Relaxed structures: amorphous SiO2/HfO2 with an oxide layer of 75% Be and 25% Dy

Each slab has the added oxide between SiO2 below and HfO2 above. Learned potentials melted, quenched and relaxed it. DFT then relaxed only its middle, for up to 12 steps.

A slab (Be6Dy2Hf24O105Si24), relaxed in r2SCAN:
161
Lattice="10.5 0 0 0 10.5 0 0 0 28" pbc="T T F"
O 4.816 9.271 5.284
O 5.303 1.534 5.41
O 2.946 6.941 5.507
O 7.318 10.379 5.495
O 1.127 8.597 5.598
O 5.71 4.229 5.711
Si 5.718 0.02 5.858
O 1.994 0.681 5.927
O 5.503 6.865 5.992
Si 4.252 7.87 6
O 0.053 6.23 6.074
O 7.854 5.862 6.21
Si 1.434 7.113 6.193
O 9.991 10.393 6.201
Si 5.011 2.874 6.292
O 3.381 3.003 6.258
O 0.699 2.908 6.368
Si 1.025 9.971 6.426
Si 8.499 0.38 6.507
O 8.59 2.023 6.485
Si 6.28 5.552 6.498
Si 2.096 2.129 6.683
Si 9.253 5.872 7.042
Si 9.8 2.844 7.215
O 5.594 0.103 7.481
O 3.852 8.416 7.467
O 9.397 4.352 7.581
O 5.571 2.79 7.837
O 1.685 7.072 7.812
O 1.512 9.627 7.956
O 8.112 10.235 7.95
O 6.005 5.307 8.099
O 2.183 1.842 8.288
O 9.069 6.907 8.306
Si 2.499 8.381 8.348
O 10.091 1.973 8.551
Si 6.66 10.375 8.663
Si 5.738 3.947 8.976
Si 1.027 2.216 9.374
O 4.179 4.159 9.358
O 6.737 1.169 9.612
O 6.249 9.139 9.597
O 1.493 3.727 9.774
Si 9.041 6.674 9.946
O 2.807 8.375 9.924
O 6.699 3.917 10.245
Si 2.918 4.323 10.337
O 9.084 5.064 10.36
O 7.592 7.128 10.523
O 2.628 5.882 10.612
O 4.972 7.107 10.736
O 10.194 7.446 10.738
O 0.881 1.382 10.767
Si 6.285 8.026 10.766
Si 3.364 7.263 10.991
Si 7.082 1.381 11.139
Si 8.059 4.095 11.107
O 8.421 2.467 11.226
O 3.424 3.558 11.639
O 8.043 0.236 11.855
O 5.789 1.75 11.97
Be 0.128 7.77 12.097
O 6.384 8.745 12.238
Si 1.087 1.702 12.355
Be 8.886 1.433 12.525
O 3.063 7.648 12.5
O 0.878 3.314 12.627
O 7.814 4.501 12.659
Be 7.561 9.635 12.816
O 2.514 1.224 12.885
Hf 4.171 2.397 13.021
O 10.259 1.163 13.226
O 0.128 8.087 13.498
O 7.964 2.079 13.693
Be 5.904 9.101 13.774
Si 7.26 3.593 13.906
Be 3.569 7.858 13.888
O 5.678 3.835 14.024
Si 1.395 3.953 14.022
O 2.994 3.762 14.245
O 0.846 5.41 14.241
O 7.261 9.618 14.296
O 4.547 8.967 14.371
O 4.775 1.404 14.654
Hf 10.32 6.948 15.087
O 8.456 7.058 15.071
Hf 9.418 1.969 15.171
O 0.695 2.986 15.222
O 3.47 7.004 15.235
O 8.067 3.726 15.335
Dy 4.29 5.019 15.501
Si 4.82 1.318 16.203
Dy 7.999 8.757 16.298
O 9.191 0.43 16.401
Hf 4.261 8.557 16.41
O 6.066 7.771 16.7
O 5.457 10.364 16.686
O 10.12 5.416 16.795
O 10.271 8.182 16.776
O 2.577 4.761 16.906
O 6.078 5.037 16.865
O 3.421 1.616 16.957
O 5.944 2.238 17.019
O 9.443 2.816 17.134
O 2.44 9.381 17.126
Hf 0.836 3.793 17.234
Hf 7.493 3.64 17.381
Be 1.007 8.735 17.731
O 4.154 7.338 18.104
O 0.999 1.99 18.244
Hf 6.15 6.422 18.311
O 8.015 7.368 18.272
Hf 2.51 0.509 18.352
Hf 9.569 1.06 18.377
Hf 9.817 6.537 18.419
Hf 6.272 0.696 18.516
Hf 2.753 6.007 18.538
O 1.186 7.395 18.589
O 7.759 2.105 18.75
O 0.642 10.036 18.799
O 7.882 10.088 18.757
O 7.847 4.904 18.862
O 0.852 4.835 18.967
O 4.432 4.972 19.019
O 4.383 10.374 18.991
O 2.616 0.826 20.555
O 6.112 0.822 20.556
O 9.616 0.821 20.561
O 2.618 6.076 20.563
O 6.114 6.072 20.566
O 9.613 6.072 20.565
O 2.611 3.549 20.757
O 6.112 3.548 20.757
O 9.617 3.545 20.756
O 2.612 8.8 20.76
O 6.115 8.795 20.755
O 9.613 8.796 20.752
Hf 0.863 4.66 21.05
Hf 7.865 4.662 21.048
Hf 0.862 9.912 21.042
Hf 4.365 9.91 21.043
Hf 7.863 9.911 21.042
Hf 4.362 4.662 21.05
Hf 2.613 2.073 22.142
Hf 6.112 2.075 22.14
Hf 9.614 2.075 22.143
Hf 2.613 7.326 22.147
Hf 6.114 7.324 22.147
Hf 9.614 7.328 22.144
O 0.871 0.78 22.515
O 4.365 0.78 22.515
O 7.856 0.783 22.512
O 0.87 6.032 22.519
O 4.364 6.029 22.525
O 7.865 6.032 22.521
O 0.862 3.22 22.575
O 4.359 3.22 22.571
O 7.865 3.222 22.568
O 0.859 8.473 22.569
O 4.365 8.47 22.568
O 7.864 8.473 22.568

A slab (Be6Dy2Hf24O105Si24), relaxed in r2SCAN:
161
Lattice="10.5 0 0 0 10.5 0 0 0 28" pbc="T T F"
O 3.835 1.949 5.292
O 5.42 7.312 5.29
O 4.566 9.791 5.374
O 4.214 4.76 5.539
O 7.179 9.641 5.452
O 2.009 0.063 5.725
O 2.869 7.014 5.829
O 0.617 8.298 5.782
O 9.753 10.49 5.783
Si 3.579 0.453 5.935
O 0.619 5.64 5.918
Si 5.799 8.831 5.857
Si 4.319 6.324 6.034
O 7.817 1.751 6.141
Si 3.627 3.347 6.138
Si 8.202 0.136 6.264
O 2.006 3.444 6.315
Si 0.658 9.84 6.28
O 9.778 3.491 6.426
Si 1.352 7.005 6.378
Si 0.667 4.243 6.748
Si 8.435 2.931 7.126
O 5.976 8.555 7.45
O 3.978 0.544 7.513
O 4.425 3.103 7.533
O 7.401 4.099 7.649
O 4.625 6.351 7.637
O 0.725 9.852 7.889
O 8.092 10.269 7.858
O 1.272 7.04 8.011
O 0.771 4.534 8.346
Si 4.677 1.736 8.372
O 8.822 2.155 8.492
Si 5.634 7.336 8.463
O 6.238 1.427 8.696
Si 7.788 0.97 8.907
O 6.863 6.361 8.912
Si 7.03 4.772 9.083
Si 1.052 5.908 9.172
Si 1.207 9.835 9.443
O 3.862 1.881 9.73
O 5.615 4.413 9.833
O 4.837 7.874 9.753
O 2.698 9.228 9.79
O 1.338 0.878 9.918
O 2.335 5.547 10.117
O 10.321 6.446 10.079
O 8.129 4.356 10.204
O 0.08 9.051 10.285
O 7.953 0.431 10.4
Si 2.562 1.646 10.649
Si 3.807 8.602 10.798
Si 9.861 7.759 10.949
O 1.944 3.082 11.058
O 8.262 7.941 11.069
Si 2.425 4.572 11.438
Si 5.472 4.944 11.365
O 5.775 6.462 11.695
O 4.989 9.428 11.672
Si 8.134 3.928 11.779
O 3.17 0.827 11.903
Si 7.584 1.05 11.856
O 4.036 4.379 11.89
O 6.021 1.401 11.954
O 8.486 2.378 12.045
O 2.981 7.803 11.957
Hf 6.635 8.154 12.164
O 6.537 4.078 12.287
Be 4.776 0.418 12.384
O 10.381 7.558 12.479
O 9.162 4.824 12.56
O 1.583 5.197 12.609
O 8.091 10.393 12.909
O 0.328 10.169 13.426
Hf 4.825 2.833 13.521
Hf 10.499 5.756 13.643
Si 2.969 7.739 13.625
Be 0.204 8.55 13.699
O 4.685 0.914 13.907
Dy 2.409 0.578 14.026
O 2.882 2.881 13.961
O 6.758 7.905 14.021
O 3.796 6.5 14.148
Si 9.308 10.302 14.071
O 3.343 9.163 14.22
O 1.388 7.641 14.404
O 9.329 8.745 14.625
O 8.89 6.135 14.944
O 5.274 3.829 15.053
O 9.151 0.845 15.24
O 0.461 4.643 15.243
Be 2.799 2.868 15.484
Hf 7.771 7.696 15.736
O 2.814 1.441 16.035
Dy 4.394 5.587 15.959
Be 1.923 7.962 16.026
Hf 9.216 4.81 16.522
Be 1.432 4.988 16.455
Be 9.024 0.143 16.611
O 2.738 3.966 16.584
O 2.184 6.541 16.668
O 5.972 6.92 16.689
O 7.831 9.536 16.738
O 7.916 3.345 16.802
O 2.015 9.359 16.802
O 8.301 6.388 17.321
Hf 3.534 0.215 17.409
O 0.327 4.992 17.674
O 9.987 0.22 17.761
O 5.074 9.583 17.758
O 4.955 1.915 17.856
O 5.164 4.526 18.16
Hf 6.728 2.957 18.322
Hf 3.474 3.245 18.378
O 10.42 7.897 18.367
Hf 6.658 6.265 18.515
Hf 6.817 9.863 18.48
Hf 1.332 6.517 18.645
Hf 0.791 9.597 18.571
O 2.602 1.16 18.889
O 7.497 1.199 18.983
O 7.652 4.625 19.102
O 2.578 4.822 19.124
O 7.377 8.081 19.103
O 2.421 8.172 19.112
O 1.15 2.908 20.699
O 6.395 2.924 20.698
O 1.153 6.411 20.701
O 6.398 6.414 20.698
O 1.147 9.917 20.694
O 6.397 9.911 20.691
O 3.674 2.918 20.898
O 8.924 2.917 20.893
O 3.677 6.415 20.894
O 8.929 6.412 20.887
O 3.674 9.916 20.886
O 8.921 9.913 20.897
Hf 2.559 1.165 21.18
Hf 7.811 1.166 21.18
Hf 2.561 4.666 21.185
Hf 7.808 4.666 21.183
Hf 2.561 8.166 21.178
Hf 7.81 8.161 21.179
Hf 5.145 2.917 22.284
Hf 10.395 2.913 22.282
Hf 5.146 6.416 22.283
Hf 10.394 6.411 22.281
Hf 5.145 9.915 22.274
Hf 10.397 9.912 22.279
O 6.437 1.167 22.646
O 1.188 8.168 22.647
O 1.188 1.161 22.653
O 3.998 1.164 22.705
O 9.248 1.166 22.707
O 1.188 4.661 22.655
O 3.997 4.669 22.715
O 6.439 4.668 22.658
O 9.247 4.666 22.709
O 3.998 8.169 22.705
O 6.438 8.166 22.65
O 9.248 8.158 22.707

A slab (Be6Dy2Hf24O105Si24), relaxed in r2SCAN:
161
Lattice="10.5 0 0 0 10.5 0 0 0 28" pbc="T T F"
O 3.696 0.195 5.278
O 1.957 2.213 5.316
O 0.95 10.071 5.365
O 6.264 9.827 5.478
Si 2.177 0.62 5.738
O 6.562 4.452 5.746
O 9.173 5.46 5.742
O 7.103 7.134 5.651
O 8.821 9.131 5.661
O 1.336 4.87 5.832
O 0.394 7.495 5.993
Si 5.102 0.3 6.134
O 3.919 3.954 6.09
Si 7.304 8.705 6.106
Si 10.387 9.056 6.149
Si 2.313 3.588 6.182
Si 7.601 5.665 6.188
O 5.554 1.892 6.254
Si 0.138 5.901 6.342
Si 5.445 3.518 6.548
O 2.238 0.575 7.346
O 4.855 10.169 7.618
O 2.057 3.175 7.729
O 6.982 8.707 7.719
O 10.259 9.547 7.691
O 7.612 5.646 7.811
O 0.058 5.784 7.957
O 5.776 3.847 8.138
Si 1.889 1.726 8.414
O 4.657 7.613 8.524
Si 5.565 8.991 8.484
O 0.335 1.472 8.81
Si 6.919 4.729 8.942
Si 10.296 10.442 9.02
O 2.208 6.853 9.116
Si 0.73 6.215 9.362
O 8.752 0.576 9.455
Si 3.754 6.767 9.59
O 8.026 3.4 9.819
O 2.391 1.837 9.979
O 5.768 9.477 10.035
O 4.218 5.329 10.07
O 10.314 7.232 10.197
O 0.766 4.889 10.265
O 6.979 5.596 10.269
O 0.291 9.693 10.329
Si 8.711 1.878 10.459
O 4.126 7.653 10.933
O 10.253 2.068 11.033
Be 7.896 4.494 11.133
Si 1.366 2.032 11.285
Si 10.349 8.426 11.306
Si 5.235 8.751 11.379
O 7.897 1.657 11.831
Si 0.474 4.638 11.839
Dy 5.362 5.721 11.919
O 8.874 8.368 11.968
O 1.511 3.419 12.126
O 9.351 4.447 12.066
O 6.358 7.801 12.141
O 6.822 4.232 12.252
O 1.877 0.939 12.351
O 0.954 8.425 12.44
O 4.479 9.615 12.501
O 1.001 5.814 12.815
Be 7.235 0.852 13.015
Si 7.692 8.405 13.09
O 3.26 7.389 13.305
O 7.245 9.899 13.356
Hf 8.117 3.393 13.549
Be 0.866 9.43 13.553
Si 2.493 1.005 13.85
Si 2.123 6.342 13.838
Si 3.757 8.873 13.768
O 3.97 1.535 13.949
O 6.64 1.995 13.945
O 3.086 5.02 14.139
O 10.322 10.225 14.145
O 2.464 9.832 14.159
Be 5.207 2.287 14.288
O 5.611 5.779 14.27
O 7.835 7.373 14.354
O 9.351 2.25 14.597
Be 10.316 1.031 14.82
O 1.472 1.726 14.897
Be 7.114 5.997 14.93
O 4.727 8.681 15.009
O 7.829 4.536 15.118
Si 4.425 5.037 15.06
O 1.519 6.982 15.173
O 4.872 3.488 15.391
O 4.067 5.9 16.424
Dy 8.514 2.571 16.637
O 6.733 6.519 16.649
O 10.205 1.047 16.665
O 10.087 8.959 16.708
O 6.778 9.152 16.698
O 9.918 6.451 16.84
Hf 5.06 7.977 16.803
O 3.219 0.96 16.882
O 6.489 1.54 16.871
Hf 1.429 2.169 16.904
Hf 1.138 7.71 16.967
Hf 8.375 7.927 17.001
O 3.064 8.406 17.126
Hf 4.691 2.381 17.225
O 0.097 3.633 17.266
O 2.846 3.56 17.432
O 8.192 4.14 18.157
Hf 6.706 0.027 18.272
O 5.154 4.041 18.317
Hf 9.96 5.169 18.29
Hf 3.391 5.268 18.278
Hf 6.674 5.375 18.348
Hf 10.09 10.367 18.318
O 4.984 9.312 18.403
Hf 3.093 10.104 18.385
O 1.494 6.195 18.503
O 1.258 9.157 18.6
O 8.384 9.245 18.573
O 8.447 1.281 18.738
O 1.373 1.249 18.751
O 4.929 6.612 18.76
O 8.33 6.638 18.794
O 4.888 1.27 18.879
O 3.155 0.133 20.433
O 6.66 0.133 20.433
O 10.159 0.133 20.434
O 3.163 5.384 20.433
O 6.665 5.383 20.43
O 10.16 5.382 20.432
O 3.164 2.66 20.633
O 6.666 2.662 20.63
O 10.163 2.661 20.631
O 3.163 7.912 20.627
O 6.662 7.911 20.625
O 10.163 7.91 20.627
Hf 1.412 1.549 20.919
Hf 8.413 1.548 20.919
Hf 4.915 1.551 20.918
Hf 1.413 6.8 20.915
Hf 4.912 6.799 20.913
Hf 8.412 6.799 20.912
Hf 3.164 4.135 22.02
Hf 6.666 4.138 22.017
Hf 10.163 4.135 22.019
Hf 3.161 9.386 22.018
Hf 6.661 9.383 22.017
Hf 10.161 9.385 22.017
O 1.41 0.18 22.392
O 4.91 0.181 22.389
O 8.411 0.182 22.394
O 1.412 2.989 22.447
O 4.916 2.991 22.444
O 8.414 2.992 22.444
O 1.414 5.43 22.388
O 4.915 5.431 22.387
O 8.413 5.434 22.39
O 1.412 8.24 22.44
O 4.912 8.239 22.441
O 8.41 8.24 22.437

A slab (Be6Dy2Hf24O105Si24), relaxed in r2SCAN:
161
Lattice="10.5 0 0 0 10.5 0 0 0 28" pbc="T T F"
O 8.274 3.358 5.333
O 6.327 1.685 5.414
O 5.627 4.313 5.648
O 10.084 5.055 5.742
O 4.597 10.316 5.774
O 1.891 0.118 5.873
Si 6.782 3.162 5.905
O 0.167 2.249 6.047
Si 9.652 3.538 6.189
O 1.067 7.062 6.195
O 9.02 7.674 6.214
O 9.786 10.264 6.174
Si 5.993 0.391 6.342
O 7.184 9.766 6.277
O 3.271 8.268 6.414
O 3.303 5.57 6.489
Si 3.222 9.884 6.495
Si 0.534 0.724 6.577
Si 10.114 6.482 6.552
Si 8.67 9.215 6.705
Si 4.653 4.762 6.914
Si 2.508 6.942 6.907
O 6.888 3.154 7.533
O 4.352 3.371 7.75
O 9.363 3.619 7.772
O 5.704 0.952 7.866
O 5.41 5.811 7.88
O 3.261 10.345 8.046
O 9.987 6.098 8.144
O 0.81 0.624 8.206
Si 5.638 2.513 8.339
O 8.748 9.251 8.326
O 2.224 7.022 8.499
Si 9.175 4.836 8.811
O 6.569 7.898 8.824
Si 2.168 0.381 9.096
O 7.698 5.417 9.075
Si 6.348 6.304 9.08
Si 7.667 8.912 9.49
O 5.741 2.827 9.899
Si 2.3 7.92 9.898
O 1.845 9.477 9.897
O 2.738 1.529 10.035
O 6.718 10.078 10.136
O 9.744 4.302 10.212
O 5.629 5.952 10.475
O 3.833 7.838 10.468
O 8.546 8.387 10.742
O 1.363 7.189 11.012
Si 4.522 6.694 11.386
Si 2.474 2.098 11.539
Si 5.528 2.723 11.481
O 1.045 2.818 11.454
Si 6.19 10.339 11.644
Si 10.312 3.867 11.651
O 3.311 5.635 11.753
O 6.319 1.409 11.929
O 3.909 2.893 11.85
Si 1.789 6.133 12.164
O 4.74 9.936 12.179
O 0.586 5.1 12.315
Si 8.729 8.936 12.271
O 6.078 3.804 12.538
O 9.111 3.379 12.631
O 9.784 10.07 12.568
O 2.365 0.995 12.679
O 5.35 7.182 12.701
O 7.199 9.528 12.682
Be 3.459 10.4 13.065
O 9.014 7.621 13.154
O 2.496 9.137 13.272
Be 7.556 3.883 13.388
Be 4.683 3.931 13.457
Be 6.019 6.056 13.617
O 7.552 5.488 13.661
O 1.949 6.601 13.687
Dy 0.772 0.054 14.018
Be 9.223 2.637 14.049
Dy 5.411 8.971 14.239
O 4.953 5.243 14.289
Si 8.355 6.747 14.327
Si 2.27 8.002 14.377
O 4.078 0.21 14.549
O 0.023 2.066 14.613
O 7.792 2.858 14.621
O 4.235 3.047 14.682
O 7.018 7.545 14.936
O 0.909 8.47 15.137
O 3.684 7.842 15.194
Be 4.974 4.219 15.387
O 9.3 6.594 15.591
Hf 3.726 1.557 15.942
O 1.774 0.594 16.16
O 5.732 1.351 16.526
O 5.945 4.046 16.523
O 9.025 1.158 16.595
O 5.679 9.096 16.606
Hf 0.329 2.21 16.654
Hf 7.466 2.513 16.7
O 2.199 3.163 16.689
O 9.301 3.684 16.706
O 9.095 9.083 16.686
Hf 0.156 7.691 16.952
Hf 7.494 7.846 17.009
Hf 4.106 7.718 17.196
O 2.159 8.346 17.303
O 3.66 5.8 17.532
O 0.731 5.866 17.638
O 5.951 6.743 17.754
O 3.734 0.798 17.931
O 8.809 6.766 18.047
Hf 5.676 0.014 18.182
Hf 2.221 4.505 18.161
Hf 2.04 10.181 18.181
Hf 9.08 10.433 18.243
O 0.422 0.942 18.318
Hf 5.543 4.868 18.278
Hf 9.384 4.896 18.26
O 7.366 1.15 18.443
O 7.439 3.941 18.604
O 0.229 8.923 18.699
O 7.356 9.085 18.67
O 0.438 3.593 18.76
O 3.996 3.646 18.8
O 4.092 8.959 18.776
O 2.177 4.901 20.384
O 5.678 4.906 20.385
O 9.169 4.906 20.386
O 2.177 10.15 20.379
O 5.678 10.154 20.381
O 9.168 10.155 20.38
O 2.18 2.375 20.575
O 5.682 2.377 20.58
O 9.18 2.379 20.578
O 2.179 7.624 20.576
O 5.68 7.627 20.581
O 9.178 7.627 20.578
Hf 0.43 3.49 20.866
Hf 3.93 3.491 20.866
Hf 7.429 3.495 20.869
Hf 0.43 8.739 20.862
Hf 3.931 8.739 20.863
Hf 7.429 8.744 20.866
Hf 2.18 0.903 21.962
Hf 5.681 0.904 21.966
Hf 9.179 0.905 21.964
Hf 2.18 6.154 21.966
Hf 5.681 6.155 21.97
Hf 9.178 6.156 21.969
O 0.428 4.86 22.337
O 3.93 4.859 22.339
O 7.427 4.862 22.348
O 0.427 10.109 22.332
O 3.929 10.109 22.334
O 7.428 10.111 22.342
O 3.929 2.05 22.392
O 0.431 2.05 22.391
O 7.431 2.052 22.392
O 0.43 7.302 22.392
O 3.929 7.302 22.393
O 7.431 7.303 22.395

A slab (Be6Dy2Hf24O105Si24), relaxed in r2SCAN:
161
Lattice="10.5 0 0 0 10.5 0 0 0 28" pbc="T T F"
O 10.432 10.447 5.06
O 2.629 0.649 5.16
O 0.204 5.222 5.158
O 7.85 9.579 5.183
O 0.784 2.546 5.338
O 2.8 4.302 5.277
O 8.093 5.905 5.349
O 5.471 4.987 5.389
O 6.049 7.687 5.542
O 9.876 7.841 5.511
Si 1.084 0.961 5.641
O 5.212 10.276 5.557
Si 1.238 4.073 5.739
Si 9.383 9.387 5.753
O 4.524 2.376 5.873
Si 6.55 6.152 5.856
Si 9.622 6.257 5.858
Si 6.425 9.243 5.941
Si 4.026 0.804 6.029
Si 4.257 4.004 5.972
O 1.032 0.646 7.229
O 1.184 4.244 7.351
O 9.28 9.691 7.358
O 4.113 4.438 7.53
O 6.723 6.075 7.45
O 9.85 6.064 7.477
O 6.734 9.429 7.543
O 3.598 0.367 7.562
Si 8.024 10.09 8.306
Si 2.177 0.593 8.351
O 7.815 1.216 8.397
Si 0.467 5.274 8.371
O 5.628 2.714 8.676
Si 4.685 4.035 8.949
O 2.179 2.078 8.974
Si 6.52 6.359 9.02
O 1.335 6.478 8.968
O 5.647 7.705 9.239
Si 6.759 1.856 9.505
O 2.04 9.995 9.544
O 0.429 4.128 9.581
O 5.686 5.085 9.613
O 7.878 9.41 9.744
Si 1.832 3.353 9.888
O 3.323 4.154 9.899
O 7.794 6.396 10.052
Be 2 6.806 10.282
O 5.964 0.847 10.502
O 3.609 6.888 10.498
O 10.213 9.614 10.478
O 7.769 2.618 10.576
Si 4.891 7.836 10.681
Si 1.25 9.623 10.924
Si 8.757 9.418 11.082
Be 3.398 5.391 11.201
O 4.503 9.343 11.174
O 1.81 2.858 11.388
O 1.798 5.688 11.469
O 1.534 8.127 11.509
Si 7.547 6.796 11.644
Si 5.17 0.206 11.781
O 5.993 7.282 11.753
O 8.345 0.249 11.929
Si 8.431 1.9 11.885
O 1.372 0.299 12.035
O 8.482 8.106 11.951
O 9.986 2.176 12.114
O 4.088 1.347 12.23
O 4.374 4.997 12.277
Si 1.046 1.876 12.358
O 7.811 5.623 12.727
Si 1.514 6.768 12.673
O 7.545 2.214 13.195
O 5.98 10.367 13.175
Dy 6.087 4.075 13.271
O 0.112 6.628 13.428
Be 3.986 5.862 13.546
O 2.823 6.85 13.565
Si 3.454 1.535 13.752
O 1.887 2.128 13.75
O 10.415 3.849 14.211
O 9.713 10.097 14.227
O 3.212 0.046 14.339
Hf 7.96 0.446 14.388
O 4.42 2.587 14.52
Hf 9.295 5.453 14.495
O 4.786 5.167 14.665
O 5.403 7.711 14.724
Hf 4.998 9.497 14.924
O 7.431 4.35 15.061
Hf 0.822 9.953 15.378
Be 4.18 3.939 15.466
O 8.585 7.018 15.715
O 6.801 10.031 15.746
O 8.448 1.652 15.893
Hf 0.912 3.367 15.863
O 1.741 8.279 15.889
O 0.769 1.29 16.119
Dy 6.289 6.218 16.089
O 2.729 4.165 16.155
O 10.134 4.931 16.388
O 4.035 9.747 16.663
Hf 7.036 3.094 16.782
O 5.191 4.097 16.795
O 10.125 9.629 16.948
O 5.831 1.444 17.224
Be 6.687 0.003 17.382
Hf 8.816 8.014 17.431
O 4.522 6.983 17.502
Hf 2.8 8.126 17.488
O 7.49 4.857 17.634
Hf 9.687 1.128 17.687
O 6.937 7.7 17.662
O 0.32 2.96 17.841
Hf 3.701 4.75 17.999
Hf 4.153 0.769 18.182
Hf 9.4 4.544 18.223
O 2.146 6.228 18.172
O 8.049 10.263 18.224
O 8.364 2.585 18.269
Be 5.574 8.051 18.264
O 2.28 9.939 18.326
O 3.343 2.731 18.407
O 5.598 9.729 18.464
O 9.273 6.536 18.666
O 5.327 4.933 19.712
O 0.204 0.98 19.777
O 5.584 7.817 19.806
O 0.331 4.572 19.856
O 2.787 8.107 19.927
O 5.599 1.142 19.984
O 2.865 4.645 19.986
O 0.391 8.123 19.969
O 2.804 0.989 20.072
Hf 1.964 2.853 20.214
Hf 1.758 6.308 20.233
Hf 6.791 9.802 20.22
O 8.059 4.346 20.276
Hf 1.676 9.804 20.297
Hf 7 6.172 20.403
O 8.035 8.198 20.447
O 8.11 0.713 20.872
Hf 4.274 8.08 21.341
Hf 6.912 2.651 21.362
Hf 9.638 4.531 21.46
Hf 4.394 4.781 21.495
Hf 9.696 7.873 21.498
Hf 4.326 0.894 21.594
Hf 9.871 1.194 21.593
O 0.635 2.857 21.74
O 3.55 2.858 21.664
O 0.444 6.283 21.802
O 3.131 6.398 21.831
O 5.623 6.61 21.777
O 5.569 9.617 21.79
O 8.504 6.223 21.921
O 3.02 9.74 21.903
O 0.043 9.768 21.946
O 8.722 2.803 22.302
O 6.082 4.136 22.282
O 5.852 1.584 22.602

A slab (Be6Dy2Hf24O105Si24), relaxed in r2SCAN:
161
Lattice="10.5 0 0 0 10.5 0 0 0 28" pbc="T T F"
O 8.019 7.15 5.191
O 6.321 9.27 5.297
O 5.318 6.712 5.443
O 8.17 0.663 5.646
O 4.869 4.063 5.584
O 5.598 1.404 5.818
O 0.346 6.641 5.838
Si 6.573 7.713 5.769
O 3.066 2.214 5.996
Si 6.651 0.181 6.083
O 2.818 5.676 6.09
O 0.367 1.914 6.235
Si 4.449 5.534 6.184
Si 9.285 6.987 6.23
Si 4.62 2.615 6.316
O 8.524 3.012 6.416
Si 9.27 1.555 6.512
O 1.88 10.378 6.562
Si 1.857 1.486 6.793
Si 1.638 6.504 6.84
O 9.398 8.479 6.882
O 8.886 5.684 7.112
O 2.342 7.92 7.16
O 6.735 7.722 7.389
Si 8.494 4.187 7.528
O 6.513 10.289 7.681
O 9.37 0.597 7.835
O 4.791 5.529 7.779
Si 1.972 9.331 7.795
O 4.869 2.918 7.918
Si 9.541 9.507 8.138
O 7.057 4.287 8.229
O 1.124 5.967 8.307
O 2.27 1.735 8.381
Si 6.81 8.898 8.499
O 9.59 3.572 8.556
Si 5.484 4.293 8.573
O 0.569 9.319 8.631
O 3.149 9.835 8.787
O 8.346 9.149 9.178
Si 2.902 0.77 9.543
O 5.837 8.69 9.714
Si 1.214 5.472 9.811
O 1.419 3.85 9.862
O 4.277 1.359 10.032
Si 10.26 3.72 10.014
O 5.349 4.505 10.155
O 6.86 2.043 10.3
O 10.168 5.338 10.411
O 2.201 6.411 10.651
O 2.014 0.488 10.89
Si 5.491 1.668 11.03
Dy 8.339 0.788 11.13
O 9.829 2.603 11.062
Be 5.553 9.17 11.082
O 0.952 8.616 11.467
O 5.861 0.181 11.678
Si 5.571 4.356 11.779
Si 1.749 7.266 11.932
Si 1.248 10.122 12.026
O 4.988 2.841 12.058
O 10.423 0.454 12.398
O 7.08 4.249 12.434
O 5.071 5.729 12.438
O 5.648 8.427 12.407
O 8.043 9.442 12.447
Be 5.961 6.96 12.54
O 3.049 7.725 12.765
Be 6.49 9.705 12.839
O 0.754 6.408 12.858
O 7.609 6.753 12.88
Be 8.457 8.07 13.032
O 8.322 1.702 13.125
Hf 10.171 2.416 13.198
O 9.323 4.589 13.386
O 1.123 3.805 13.549
Si 7.794 5.223 13.502
O 1.944 9.905 13.491
Si 0.334 5.165 13.809
Si 2.852 8.676 14.066
O 9.445 8.325 14.223
O 6.532 10.268 14.347
Dy 8.764 10.456 14.414
O 4.093 9.422 14.697
O 10.288 1.49 15.002
O 7.426 5.374 15.08
O 2.222 7.704 15.218
O 0.12 5.774 15.266
Si 5.552 9.472 15.325
O 6.087 7.986 15.616
Hf 0.13 7.705 15.678
O 0.578 9.582 16.636
O 5.465 2.728 16.748
O 2.094 4.614 16.686
Hf 6.893 6.502 16.672
O 5.433 10.315 16.729
O 8.446 10.43 16.744
O 8.528 2.517 16.891
O 5.005 5.663 16.883
Hf 3.038 6.287 16.998
O 8.982 7.357 17.029
Hf 10.336 1.254 17.056
Hf 6.852 1.469 17.318
O 1.776 1.74 17.302
O 1.146 7.112 17.499
O 3.446 8.11 18.02
Be 3.045 1.4 18.068
Hf 5.169 3.978 18.233
Be 10.203 6.782 18.191
O 6.707 8.047 18.238
Hf 1.762 3.672 18.354
O 7.076 5.271 18.384
Hf 1.413 9.007 18.394
Hf 8.55 9.109 18.362
Hf 5.062 9.221 18.434
O 10.392 2.808 18.504
Hf 8.648 3.847 18.469
O 3.554 2.736 18.664
O 3.303 0.053 18.777
O 10.264 0.078 18.813
O 3.264 5.336 18.83
O 10.111 5.358 18.787
O 6.819 0.059 18.872
O 6.854 2.777 18.866
O 10.191 8.087 19.079
O 1.557 4.178 20.487
O 5.053 4.18 20.49
O 8.562 4.182 20.489
O 1.552 9.43 20.482
O 5.062 9.431 20.483
O 8.557 9.432 20.482
O 1.561 1.458 20.67
O 5.056 1.459 20.675
O 8.558 1.458 20.676
O 1.558 6.704 20.68
O 5.057 6.706 20.678
O 8.556 6.707 20.678
Hf 3.307 0.34 20.961
Hf 6.807 0.341 20.964
Hf 10.309 0.339 20.962
Hf 3.307 5.587 20.972
Hf 6.806 5.59 20.969
Hf 10.307 5.588 20.972
Hf 1.56 2.922 22.068
Hf 5.056 2.923 22.071
Hf 8.56 2.923 22.069
Hf 1.557 8.174 22.067
Hf 5.058 8.175 22.066
Hf 8.557 8.178 22.067
O 3.303 4.214 22.446
O 6.808 4.217 22.44
O 10.312 4.216 22.447
O 3.305 9.464 22.429
O 6.809 9.47 22.438
O 10.306 9.468 22.437
O 3.307 1.77 22.496
O 6.807 1.776 22.492
O 10.311 1.773 22.489
O 3.309 7.024 22.498
O 6.806 7.027 22.496
O 10.305 7.026 22.495
